Relaxed structures from a DFT study of Ru(CH2CHCHCH2)(PhEt) adsorbed on Ru(0001) precovered with 7.5 H per nm²

They can include metastable forms and reference structures, such as a clean host or a free molecule. Learned potentials proposed many of the starting structures, and made any amorphous part.

A slab (C12H28Ru101), relaxed in rev-vdW-DF2 with the first 50 atoms held:
141
Lattice="13.5531 0 0 -6.7765 11.7373 0 0 0 27.5" pbc="T T F"
Ru 0 1.565 6
Ru 2.711 1.565 6
Ru 5.421 1.565 6
Ru 8.132 1.565 6
Ru 10.842 1.565 6
Ru -1.355 3.912 6
Ru 1.355 3.912 6
Ru 4.066 3.912 6
Ru 6.777 3.912 6
Ru 9.487 3.912 6
Ru -2.711 6.26 6
Ru 0 6.26 6
Ru 2.711 6.26 6
Ru 5.421 6.26 6
Ru 8.132 6.26 6
Ru -4.066 8.607 6
Ru -1.355 8.607 6
Ru 1.355 8.607 6
Ru 4.066 8.607 6
Ru 6.776 8.607 6
Ru -5.421 10.955 6
Ru -2.711 10.955 6
Ru 0 10.955 6
Ru 2.711 10.955 6
Ru 5.421 10.955 6
Ru 1.355 0.782 8.138
Ru 4.066 0.782 8.138
Ru 6.777 0.782 8.138
Ru 9.487 0.782 8.138
Ru 12.198 0.782 8.138
Ru 0 3.13 8.138
Ru 2.711 3.13 8.138
Ru 5.421 3.13 8.138
Ru 8.132 3.13 8.138
Ru 10.843 3.13 8.138
Ru -1.355 5.477 8.138
Ru 1.355 5.477 8.138
Ru 4.066 5.477 8.138
Ru 6.777 5.477 8.138
Ru 9.487 5.477 8.138
Ru -2.711 7.825 8.138
Ru 0 7.825 8.138
Ru 2.711 7.825 8.138
Ru 5.421 7.825 8.138
Ru 8.132 7.825 8.138
Ru -4.066 10.172 8.138
Ru -1.355 10.172 8.138
Ru 1.355 10.172 8.138
Ru 4.066 10.172 8.138
Ru 6.777 10.172 8.138
Ru 10.845 1.553 10.246
Ru -0.001 6.258 10.244
Ru 8.131 6.251 10.242
Ru 0.005 1.58 10.27
Ru 2.715 1.567 10.258
Ru 5.423 1.57 10.266
Ru 8.13 1.565 10.263
Ru -1.352 3.919 10.279
Ru 1.353 3.913 10.266
Ru 4.068 3.905 10.255
Ru 6.778 3.911 10.269
Ru 9.498 3.91 10.268
Ru -2.716 6.26 10.269
Ru 2.72 6.259 10.265
Ru 5.421 6.252 10.263
Ru -4.055 8.607 10.251
Ru -1.357 8.601 10.274
Ru 1.359 8.604 10.274
Ru 4.07 8.606 10.274
Ru 6.78 8.607 10.257
Ru -5.416 10.957 10.272
Ru -2.709 10.953 10.271
Ru -0.001 10.953 10.275
Ru 2.714 10.951 10.26
Ru 5.428 10.953 10.277
Ru 9.502 0.811 12.348
Ru 8.139 3.114 12.337
Ru 10.815 3.07 12.336
Ru 1.36 5.513 12.346
Ru 4.083 5.474 12.341
Ru 6.765 5.471 12.329
Ru 0.017 7.787 12.337
Ru 8.149 7.835 12.323
Ru -4.059 10.171 12.338
Ru 1.342 0.779 12.361
Ru 4.057 0.779 12.393
Ru 6.801 0.786 12.393
Ru 12.208 0.8 12.355
Ru -0.019 3.138 12.394
Ru 2.716 3.14 12.358
Ru 5.419 3.179 12.368
Ru 9.476 5.419 12.405
Ru -1.335 5.534 12.358
Ru 2.702 7.793 12.37
Ru 5.426 7.817 12.352
Ru -1.355 10.175 12.355
Ru 1.37 10.152 12.394
Ru 4.075 10.169 12.392
Ru 6.783 10.159 12.352
Ru -2.678 7.825 12.47
H 0.013 0.038 13.432
H 2.711 0.007 13.428
H 5.406 0.016 13.417
H 8.141 0.011 13.419
H 10.848 0.033 13.41
H 4.055 2.378 13.426
H 6.796 2.393 13.427
H 1.417 3.939 13.378
H 4.084 6.994 13.432
H 0.025 9.381 13.377
H 2.692 9.376 13.435
H 5.456 9.355 13.431
C 8.349 6.359 14.277
Ru -1.76 4.222 14.446
C 8.542 7.789 14.423
H 7.332 5.967 14.494
C -3.629 8.261 14.502
C 9.434 5.442 14.625
C -2.523 7.38 14.763
H -0.379 7.716 14.801
H -3.506 9.318 14.773
H 7.766 8.377 14.922
H 9.073 4.509 15.071
C -2.855 5.979 15.137
H -1.446 10.053 15.063
H 11.682 1.602 15.196
H 9.91 2.066 15.26
H 0.098 2.46 15.347
C 10.944 2.372 15.434
C -1.263 7.903 15.447
H 0.87 4.109 15.529
C -0.051 3.523 15.568
C -1.277 9.355 15.901
H -2.721 5.855 16.224
H -1.086 7.253 16.325
H -0.308 9.624 16.346
C 11.207 3.352 16.418
C -1.055 3.939 16.494
H -2.063 9.534 16.651
H 10.388 3.801 16.986
H -0.903 4.811 17.136

A slab (C12H28Ru101), relaxed in rev-vdW-DF2 with the first 50 atoms held:
141
Lattice="13.5531 0 0 -6.7765 11.7373 0 0 0 27.5" pbc="T T F"
Ru 0 1.565 6
Ru 2.711 1.565 6
Ru 5.421 1.565 6
Ru 8.132 1.565 6
Ru 10.842 1.565 6
Ru -1.355 3.912 6
Ru 1.355 3.912 6
Ru 4.066 3.912 6
Ru 6.777 3.912 6
Ru 9.487 3.912 6
Ru -2.711 6.26 6
Ru 0 6.26 6
Ru 2.711 6.26 6
Ru 5.421 6.26 6
Ru 8.132 6.26 6
Ru -4.066 8.607 6
Ru -1.355 8.607 6
Ru 1.355 8.607 6
Ru 4.066 8.607 6
Ru 6.776 8.607 6
Ru -5.421 10.955 6
Ru -2.711 10.955 6
Ru 0 10.955 6
Ru 2.711 10.955 6
Ru 5.421 10.955 6
Ru 1.355 0.782 8.138
Ru 4.066 0.782 8.138
Ru 6.777 0.782 8.138
Ru 9.487 0.782 8.138
Ru 12.198 0.782 8.138
Ru 0 3.13 8.138
Ru 2.711 3.13 8.138
Ru 5.421 3.13 8.138
Ru 8.132 3.13 8.138
Ru 10.843 3.13 8.138
Ru -1.355 5.477 8.138
Ru 1.355 5.477 8.138
Ru 4.066 5.477 8.138
Ru 6.777 5.477 8.138
Ru 9.487 5.477 8.138
Ru -2.711 7.825 8.138
Ru 0 7.825 8.138
Ru 2.711 7.825 8.138
Ru 5.421 7.825 8.138
Ru 8.132 7.825 8.138
Ru -4.066 10.172 8.138
Ru -1.355 10.172 8.138
Ru 1.355 10.172 8.138
Ru 4.066 10.172 8.138
Ru 6.777 10.172 8.138
Ru 10.844 1.557 10.247
Ru 8.134 6.247 10.241
Ru 0.009 6.272 10.245
Ru -4.053 8.606 10.249
Ru 0.004 1.577 10.275
Ru 2.715 1.567 10.262
Ru 5.422 1.568 10.269
Ru 8.129 1.567 10.262
Ru -1.356 3.904 10.259
Ru 1.349 3.908 10.256
Ru 4.066 3.907 10.258
Ru 6.779 3.909 10.273
Ru 9.497 3.912 10.266
Ru -2.724 6.272 10.289
Ru 2.715 6.257 10.273
Ru 5.418 6.252 10.263
Ru -1.364 8.601 10.276
Ru 1.354 8.604 10.268
Ru 4.072 8.606 10.264
Ru 6.782 8.609 10.254
Ru -5.416 10.958 10.275
Ru -2.706 10.952 10.279
Ru 0.003 10.952 10.279
Ru 2.708 10.952 10.265
Ru 5.425 10.953 10.279
Ru 8.137 3.113 12.337
Ru 10.824 3.087 12.333
Ru -1.338 5.498 12.314
Ru 4.095 5.468 12.344
Ru 6.764 5.471 12.331
Ru 0.013 7.839 12.332
Ru 5.406 7.827 12.348
Ru 8.143 7.838 12.315
Ru 1.373 10.145 12.35
Ru -4.059 10.17 12.341
Ru -1.33 10.161 12.348
Ru 6.774 10.163 12.349
Ru 1.343 0.776 12.364
Ru 4.053 0.778 12.396
Ru 6.797 0.767 12.397
Ru 9.504 0.786 12.35
Ru 12.209 0.799 12.361
Ru -0.043 3.14 12.395
Ru 2.714 3.146 12.359
Ru 5.42 3.179 12.369
Ru 9.482 5.414 12.421
Ru 1.371 5.483 12.352
Ru 2.703 7.837 12.369
Ru 4.046 10.162 12.367
Ru -2.683 7.832 12.492
H 0.007 0.034 13.436
H 2.715 0.001 13.433
H 5.42 0.026 13.412
H 10.831 0.025 13.415
H 4.054 2.374 13.425
H 6.797 2.385 13.424
H 1.39 3.912 13.408
H 4.108 7.03 13.423
H 1.381 7.058 13.434
H 5.432 9.349 13.425
H 1.365 11.731 13.423
H -0.799 5.495 14.045
C 8.277 6.401 14.249
C 8.461 7.832 14.416
Ru -1.925 4.279 14.527
H 7.255 6.009 14.459
C -3.716 8.315 14.502
C 9.353 5.488 14.649
C -2.606 7.437 14.76
H -0.455 7.665 14.848
H -3.6 9.377 14.759
H -1.389 10.057 14.797
H 7.673 8.414 14.902
H 8.966 4.579 15.12
C -2.96 6.045 15.194
H 11.547 1.625 15.26
H 9.769 2.073 15.273
H -0.102 2.462 15.43
C -1.344 7.966 15.438
C 10.796 2.389 15.469
C -0.226 3.527 15.649
H 0.705 4.095 15.605
C -1.28 9.458 15.721
H -0.305 9.726 16.151
H -2.879 5.976 16.293
C 11.023 3.387 16.444
H -1.238 7.416 16.393
H -2.068 9.783 16.419
C -1.235 3.97 16.556
H 10.191 3.833 16.998
H -1.082 4.835 17.206

A slab (C12H28Ru101), relaxed in rev-vdW-DF2 with the first 50 atoms held:
141
Lattice="13.5531 0 0 -6.7765 11.7373 0 0 0 27.5" pbc="T T F"
Ru 0 1.565 6
Ru 2.711 1.565 6
Ru 5.421 1.565 6
Ru 8.132 1.565 6
Ru 10.842 1.565 6
Ru -1.355 3.912 6
Ru 1.355 3.912 6
Ru 4.066 3.912 6
Ru 6.777 3.912 6
Ru 9.487 3.912 6
Ru -2.711 6.26 6
Ru 0 6.26 6
Ru 2.711 6.26 6
Ru 5.421 6.26 6
Ru 8.132 6.26 6
Ru -4.066 8.607 6
Ru -1.355 8.607 6
Ru 1.355 8.607 6
Ru 4.066 8.607 6
Ru 6.776 8.607 6
Ru -5.421 10.955 6
Ru -2.711 10.955 6
Ru 0 10.955 6
Ru 2.711 10.955 6
Ru 5.421 10.955 6
Ru 1.355 0.782 8.138
Ru 4.066 0.782 8.138
Ru 6.777 0.782 8.138
Ru 9.487 0.782 8.138
Ru 12.198 0.782 8.138
Ru 0 3.13 8.138
Ru 2.711 3.13 8.138
Ru 5.421 3.13 8.138
Ru 8.132 3.13 8.138
Ru 10.843 3.13 8.138
Ru -1.355 5.477 8.138
Ru 1.355 5.477 8.138
Ru 4.066 5.477 8.138
Ru 6.777 5.477 8.138
Ru 9.487 5.477 8.138
Ru -2.711 7.825 8.138
Ru 0 7.825 8.138
Ru 2.711 7.825 8.138
Ru 5.421 7.825 8.138
Ru 8.132 7.825 8.138
Ru -4.066 10.172 8.138
Ru -1.355 10.172 8.138
Ru 1.355 10.172 8.138
Ru 4.066 10.172 8.138
Ru 6.777 10.172 8.138
Ru 10.845 1.554 10.248
Ru -0.002 6.26 10.245
Ru 8.13 6.251 10.242
Ru -4.054 8.609 10.249
Ru 0.005 1.579 10.272
Ru 2.715 1.569 10.258
Ru 5.422 1.571 10.263
Ru 8.13 1.565 10.259
Ru -1.352 3.921 10.275
Ru 1.353 3.906 10.257
Ru 4.07 3.904 10.259
Ru 6.779 3.911 10.265
Ru 9.491 3.907 10.275
Ru -2.717 6.259 10.27
Ru 2.718 6.26 10.268
Ru 5.421 6.251 10.265
Ru -1.361 8.601 10.278
Ru 1.36 8.605 10.28
Ru 4.072 8.606 10.271
Ru 6.781 8.608 10.253
Ru -5.415 10.959 10.272
Ru -2.709 10.954 10.269
Ru -0.002 10.952 10.274
Ru 2.713 10.951 10.261
Ru 5.426 10.954 10.276
Ru 8.116 3.099 12.322
Ru 10.818 3.076 12.337
Ru 5.438 3.162 12.346
Ru 4.095 5.468 12.34
Ru 6.764 5.456 12.333
Ru 8.144 7.836 12.315
Ru -4.058 10.17 12.34
Ru 1.342 0.78 12.361
Ru 4.071 0.787 12.393
Ru 6.795 0.807 12.367
Ru 9.488 0.821 12.35
Ru 12.207 0.798 12.355
Ru -0.024 3.144 12.394
Ru 2.718 3.143 12.36
Ru 9.478 5.414 12.409
Ru -1.346 5.529 12.359
Ru 1.358 5.483 12.353
Ru -0.004 7.797 12.354
Ru 2.72 7.8 12.399
Ru 5.429 7.816 12.351
Ru -1.349 10.174 12.356
Ru 1.367 10.177 12.395
Ru 4.07 10.173 12.393
Ru 6.782 10.161 12.351
Ru -2.686 7.822 12.474
H 0.014 0.03 13.43
H 2.717 0.011 13.42
H 5.407 0.038 13.417
H 8.138 0.049 13.427
H 10.843 0.037 13.406
H 4.071 2.365 13.424
H 1.427 3.92 13.399
H 1.382 7.01 13.444
H 4.116 7.008 13.434
H 0.01 9.393 13.384
H 2.706 9.39 13.436
H 5.46 9.361 13.425
C 8.326 6.327 14.265
C 8.494 7.761 14.414
Ru -1.778 4.246 14.456
H 7.314 5.921 14.481
C -3.686 8.256 14.496
C 9.423 5.43 14.631
C -2.568 7.397 14.779
H -3.582 9.317 14.759
H -0.434 7.759 14.875
H 7.707 8.333 14.915
H 9.073 4.495 15.079
H -1.526 10.087 15.053
H 11.738 1.626 15.205
C -2.881 5.992 15.153
H 9.954 2.041 15.28
C 10.981 2.374 15.449
H 0.133 2.532 15.352
H 0.858 4.204 15.522
C -1.335 7.948 15.491
C -0.045 3.591 15.569
C -1.377 9.41 15.912
H -2.753 5.868 16.24
C 11.222 3.361 16.432
H -1.183 7.321 16.39
H -0.425 9.697 16.381
C -1.056 3.982 16.5
H -2.188 9.599 16.633
H 10.394 3.788 17.004
H -0.922 4.859 17.139

A slab (C12H28Ru101), relaxed in rev-vdW-DF2 with the first 50 atoms held:
141
Lattice="13.5531 0 0 -6.7765 11.7373 0 0 0 27.5" pbc="T T F"
Ru 0 1.565 6
Ru 2.711 1.565 6
Ru 5.421 1.565 6
Ru 8.132 1.565 6
Ru 10.842 1.565 6
Ru -1.355 3.912 6
Ru 1.355 3.912 6
Ru 4.066 3.912 6
Ru 6.777 3.912 6
Ru 9.487 3.912 6
Ru -2.711 6.26 6
Ru 0 6.26 6
Ru 2.711 6.26 6
Ru 5.421 6.26 6
Ru 8.132 6.26 6
Ru -4.066 8.607 6
Ru -1.355 8.607 6
Ru 1.355 8.607 6
Ru 4.066 8.607 6
Ru 6.776 8.607 6
Ru -5.421 10.955 6
Ru -2.711 10.955 6
Ru 0 10.955 6
Ru 2.711 10.955 6
Ru 5.421 10.955 6
Ru 1.355 0.782 8.138
Ru 4.066 0.782 8.138
Ru 6.777 0.782 8.138
Ru 9.487 0.782 8.138
Ru 12.198 0.782 8.138
Ru 0 3.13 8.138
Ru 2.711 3.13 8.138
Ru 5.421 3.13 8.138
Ru 8.132 3.13 8.138
Ru 10.843 3.13 8.138
Ru -1.355 5.477 8.138
Ru 1.355 5.477 8.138
Ru 4.066 5.477 8.138
Ru 6.777 5.477 8.138
Ru 9.487 5.477 8.138
Ru -2.711 7.825 8.138
Ru 0 7.825 8.138
Ru 2.711 7.825 8.138
Ru 5.421 7.825 8.138
Ru 8.132 7.825 8.138
Ru -4.066 10.172 8.138
Ru -1.355 10.172 8.138
Ru 1.355 10.172 8.138
Ru 4.066 10.172 8.138
Ru 6.777 10.172 8.138
Ru 10.85 1.554 10.245
Ru -0.002 6.26 10.243
Ru 8.134 6.252 10.239
Ru 0.005 1.576 10.286
Ru 2.71 1.567 10.262
Ru 5.421 1.567 10.267
Ru 8.133 1.565 10.269
Ru -1.356 3.921 10.273
Ru 1.354 3.908 10.267
Ru 4.07 3.912 10.268
Ru 6.777 3.911 10.273
Ru 9.5 3.909 10.273
Ru -2.719 6.261 10.269
Ru 2.714 6.257 10.28
Ru 5.422 6.255 10.266
Ru -4.058 8.611 10.254
Ru -1.359 8.603 10.27
Ru 1.36 8.605 10.276
Ru 4.072 8.607 10.272
Ru 6.784 8.611 10.256
Ru -5.415 10.957 10.251
Ru -2.709 10.956 10.26
Ru 0.003 10.954 10.273
Ru 2.713 10.954 10.258
Ru 5.431 10.956 10.269
Ru 9.524 0.802 12.334
Ru 12.195 0.766 12.326
Ru 8.149 3.106 12.337
Ru 10.81 3.056 12.341
Ru 6.786 5.48 12.343
Ru 5.434 7.835 12.349
Ru 8.147 7.837 12.325
Ru -4.071 10.205 12.315
Ru -1.366 10.185 12.348
Ru 6.786 10.199 12.33
Ru 1.341 0.755 12.35
Ru 4.05 0.756 12.365
Ru 6.799 0.787 12.396
Ru -0.029 3.143 12.383
Ru 2.697 3.119 12.389
Ru 5.447 3.143 12.397
Ru 9.482 5.418 12.412
Ru -1.338 5.529 12.351
Ru 1.338 5.481 12.364
Ru 4.083 5.49 12.393
Ru -0.003 7.806 12.351
Ru 2.726 7.828 12.401
Ru 1.391 10.184 12.396
Ru 4.087 10.206 12.366
Ru -2.679 7.825 12.467
H 8.161 0.008 13.429
H 1.356 2.308 13.397
H 4.05 2.33 13.405
H 6.806 2.361 13.448
H 2.688 4.681 13.414
H 5.436 4.695 13.437
H 1.362 7.029 13.421
H 4.105 7.049 13.44
H 0.005 9.4 13.362
H 2.715 9.412 13.44
H 5.469 9.424 13.418
H -1.395 11.729 13.421
C 8.381 6.33 14.3
Ru -1.721 4.211 14.429
C 8.556 7.762 14.424
H 7.371 5.932 14.521
C -3.622 8.249 14.506
C 9.475 5.425 14.64
C -2.51 7.384 14.783
H -3.51 9.311 14.761
H -0.375 7.755 14.86
H 7.774 8.344 14.922
H 9.13 4.485 15.082
C -2.816 5.975 15.14
H -1.459 10.074 15.099
H 11.81 1.582 15.199
H 10.025 1.992 15.292
H 0.188 2.493 15.344
C 11.053 2.331 15.442
C 0.023 3.557 15.533
H 0.929 4.161 15.46
C -1.27 7.927 15.489
C -1.311 9.38 15.942
H -2.669 5.837 16.223
C 11.301 3.331 16.411
H -1.104 7.282 16.373
H -0.358 9.654 16.418
C -0.981 3.963 16.465
H -2.12 9.553 16.669
H 10.474 3.759 16.985
H -0.848 4.846 17.096

A slab (C12H28Ru101), relaxed in rev-vdW-DF2 with the first 50 atoms held:
141
Lattice="13.5531 0 0 -6.7765 11.7373 0 0 0 27.5" pbc="T T F"
Ru 0 1.565 6
Ru 2.711 1.565 6
Ru 5.421 1.565 6
Ru 8.132 1.565 6
Ru 10.842 1.565 6
Ru -1.355 3.912 6
Ru 1.355 3.912 6
Ru 4.066 3.912 6
Ru 6.777 3.912 6
Ru 9.487 3.912 6
Ru -2.711 6.26 6
Ru 0 6.26 6
Ru 2.711 6.26 6
Ru 5.421 6.26 6
Ru 8.132 6.26 6
Ru -4.066 8.607 6
Ru -1.355 8.607 6
Ru 1.355 8.607 6
Ru 4.066 8.607 6
Ru 6.776 8.607 6
Ru -5.421 10.955 6
Ru -2.711 10.955 6
Ru 0 10.955 6
Ru 2.711 10.955 6
Ru 5.421 10.955 6
Ru 1.355 0.782 8.138
Ru 4.066 0.782 8.138
Ru 6.777 0.782 8.138
Ru 9.487 0.782 8.138
Ru 12.198 0.782 8.138
Ru 0 3.13 8.138
Ru 2.711 3.13 8.138
Ru 5.421 3.13 8.138
Ru 8.132 3.13 8.138
Ru 10.843 3.13 8.138
Ru -1.355 5.477 8.138
Ru 1.355 5.477 8.138
Ru 4.066 5.477 8.138
Ru 6.777 5.477 8.138
Ru 9.487 5.477 8.138
Ru -2.711 7.825 8.138
Ru 0 7.825 8.138
Ru 2.711 7.825 8.138
Ru 5.421 7.825 8.138
Ru 8.132 7.825 8.138
Ru -4.066 10.172 8.138
Ru -1.355 10.172 8.138
Ru 1.355 10.172 8.138
Ru 4.066 10.172 8.138
Ru 6.777 10.172 8.138
Ru 5.422 1.563 10.246
Ru -0.006 1.563 10.255
Ru 2.712 1.566 10.272
Ru 8.132 1.564 10.268
Ru 10.846 1.562 10.255
Ru -1.354 3.911 10.274
Ru 1.357 3.912 10.27
Ru 4.066 3.912 10.27
Ru 6.778 3.913 10.262
Ru 9.492 3.91 10.271
Ru -2.712 6.258 10.266
Ru 0.005 6.26 10.268
Ru 2.715 6.261 10.255
Ru 5.42 6.258 10.281
Ru 8.133 6.265 10.264
Ru -4.062 8.603 10.264
Ru -1.352 8.609 10.267
Ru 1.353 8.607 10.262
Ru 4.063 8.608 10.273
Ru 6.776 8.605 10.265
Ru -5.422 10.954 10.265
Ru -2.709 10.953 10.27
Ru 0.005 10.958 10.259
Ru 2.713 10.952 10.275
Ru 5.424 10.956 10.261
Ru 9.499 0.807 12.345
Ru 2.71 3.136 12.349
Ru 8.148 3.138 12.331
Ru 10.821 3.108 12.347
Ru 1.357 5.484 12.342
Ru -0.002 7.821 12.331
Ru -1.334 10.15 12.345
Ru 6.766 10.158 12.327
Ru 1.357 0.78 12.365
Ru 4.068 0.792 12.36
Ru 6.783 0.781 12.365
Ru 12.177 0.775 12.352
Ru 0.01 3.114 12.369
Ru 5.428 3.131 12.363
Ru 6.806 5.442 12.37
Ru -1.337 5.489 12.368
Ru 4.042 5.458 12.369
Ru 9.479 5.455 12.374
Ru -2.685 7.829 12.371
Ru 2.694 7.82 12.369
Ru 8.119 7.84 12.371
Ru 5.431 7.856 12.374
Ru -4.08 10.178 12.364
Ru 1.341 10.162 12.369
Ru 4.107 10.191 12.353
H 8.115 0.008 13.427
H -0.011 1.546 13.44
H 5.458 1.581 13.426
H 0.008 4.705 13.425
H 5.448 4.66 13.414
H 10.828 4.684 13.414
H -4.061 7.046 13.401
H 4.036 7.062 13.403
H 6.788 7.063 13.422
H -2.69 9.381 13.424
H 2.694 9.382 13.41
H -4.113 11.734 13.435
H 4.233 0.48 15.048
H 1.345 4.524 15.394
H 1.922 2.084 15.491
C 2.714 2.83 15.587
C 2.379 4.217 15.567
C 3.399 5.2 15.717
H 3.15 6.262 15.696
C 4.038 2.405 15.922
H 6.495 0.871 16.013
C 4.717 4.776 16.024
C 4.314 0.928 16.059
C 5.052 3.393 16.094
H 5.49 5.522 16.216
H 6.072 3.1 16.34
H 3.493 0.475 16.638
C 5.663 0.55 16.658
H -1.04 11.196 16.761
Ru 3.356 3.838 17.498
H 5.801 0.999 17.653
H 2.599 1.427 18.843
H 0.887 3.274 18.838
H 1.7 5.646 18.98
C 2.923 2.439 19.099
C 1.937 3.475 19.068
C 2.399 4.823 19.147
H 4.184 6.046 19.114
C 3.811 5.029 19.253
H 3.736 2.472 19.829
H 4.406 4.429 19.947

A slab (C12H28Ru101), relaxed in rev-vdW-DF2 with the first 50 atoms held:
141
Lattice="13.5531 0 0 -6.7765 11.7373 0 0 0 27.5" pbc="T T F"
Ru 0 1.565 6
Ru 2.711 1.565 6
Ru 5.421 1.565 6
Ru 8.132 1.565 6
Ru 10.842 1.565 6
Ru -1.355 3.912 6
Ru 1.355 3.912 6
Ru 4.066 3.912 6
Ru 6.777 3.912 6
Ru 9.487 3.912 6
Ru -2.711 6.26 6
Ru 0 6.26 6
Ru 2.711 6.26 6
Ru 5.421 6.26 6
Ru 8.132 6.26 6
Ru -4.066 8.607 6
Ru -1.355 8.607 6
Ru 1.355 8.607 6
Ru 4.066 8.607 6
Ru 6.776 8.607 6
Ru -5.421 10.955 6
Ru -2.711 10.955 6
Ru 0 10.955 6
Ru 2.711 10.955 6
Ru 5.421 10.955 6
Ru 1.355 0.782 8.138
Ru 4.066 0.782 8.138
Ru 6.777 0.782 8.138
Ru 9.487 0.782 8.138
Ru 12.198 0.782 8.138
Ru 0 3.13 8.138
Ru 2.711 3.13 8.138
Ru 5.421 3.13 8.138
Ru 8.132 3.13 8.138
Ru 10.843 3.13 8.138
Ru -1.355 5.477 8.138
Ru 1.355 5.477 8.138
Ru 4.066 5.477 8.138
Ru 6.777 5.477 8.138
Ru 9.487 5.477 8.138
Ru -2.711 7.825 8.138
Ru 0 7.825 8.138
Ru 2.711 7.825 8.138
Ru 5.421 7.825 8.138
Ru 8.132 7.825 8.138
Ru -4.066 10.172 8.138
Ru -1.355 10.172 8.138
Ru 1.355 10.172 8.138
Ru 4.066 10.172 8.138
Ru 6.777 10.172 8.138
Ru 2.711 1.566 10.241
Ru 5.421 1.563 10.24
Ru 0.003 1.564 10.265
Ru 8.142 1.575 10.265
Ru 10.842 1.564 10.269
Ru -1.35 3.909 10.269
Ru 1.357 3.914 10.253
Ru 4.074 3.919 10.278
Ru 6.771 3.908 10.254
Ru 9.477 3.913 10.284
Ru -2.712 6.263 10.271
Ru 0.003 6.261 10.262
Ru 2.714 6.257 10.272
Ru 5.424 6.258 10.264
Ru 8.122 6.256 10.262
Ru -4.059 8.616 10.252
Ru -1.351 8.603 10.261
Ru 1.358 8.604 10.275
Ru 4.064 8.614 10.253
Ru 6.776 8.61 10.255
Ru -5.427 10.953 10.273
Ru -2.707 10.964 10.269
Ru 0.001 10.954 10.268
Ru 2.717 10.957 10.277
Ru 5.43 10.953 10.266
Ru 4.071 0.801 12.346
Ru 6.789 0.78 12.327
Ru 0.01 3.149 12.344
Ru 9.496 5.479 12.335
Ru -2.694 7.827 12.324
Ru -4.023 10.17 12.316
Ru 1.377 0.807 12.361
Ru 9.444 0.786 12.37
Ru 12.219 0.797 12.387
Ru 2.701 3.115 12.361
Ru 5.436 3.124 12.351
Ru 8.104 3.137 12.396
Ru 10.85 3.143 12.395
Ru -1.361 5.479 12.365
Ru 1.355 5.454 12.364
Ru 4.072 5.45 12.36
Ru -0.01 7.819 12.397
Ru 2.71 7.814 12.356
Ru 5.374 7.832 12.368
Ru 8.202 7.832 12.371
Ru 6.801 10.128 12.408
Ru -1.352 10.187 12.356
Ru 1.353 10.204 12.372
Ru 4.026 10.181 12.353
Ru 6.783 5.508 12.456
H 0.022 0.028 13.376
H 9.466 2.347 13.409
H -1.336 2.353 13.432
H -2.703 4.684 13.444
H 2.705 4.657 13.436
H -1.357 7.05 13.441
H 1.366 7.022 13.42
H -0.023 9.405 13.421
H 2.703 9.389 13.421
H -1.394 11.725 13.416
H 4.075 11.734 13.405
H 2.712 1.557 13.468
C 6.815 6.459 14.422
Ru 6.586 3.998 14.497
C 8.074 7.232 14.502
C 5.577 7.269 14.491
C 5.619 8.69 14.521
C 6.867 9.432 14.519
H -3.987 10.281 14.456
C 8.103 8.656 14.558
H 8.965 6.691 14.842
H 4.72 9.225 14.839
H 4.674 6.768 14.852
H -3.332 8.687 14.93
H 4.579 1.974 15.045
C -4.204 9.35 15.056
H 6.864 10.368 15.084
H 6.291 1.367 15.265
C 5.602 2.213 15.339
H 6.807 5.675 15.281
H 8.243 2.109 15.533
C 8.16 3.174 15.764
H 9.12 3.694 15.796
C 5.782 3.194 16.358
C -4.306 9.806 16.518
C 7.106 3.664 16.592
H -5.105 10.547 16.658
H 4.935 3.693 16.834
H -3.359 10.263 16.838
H -4.514 8.945 17.172
H 7.254 4.523 17.251
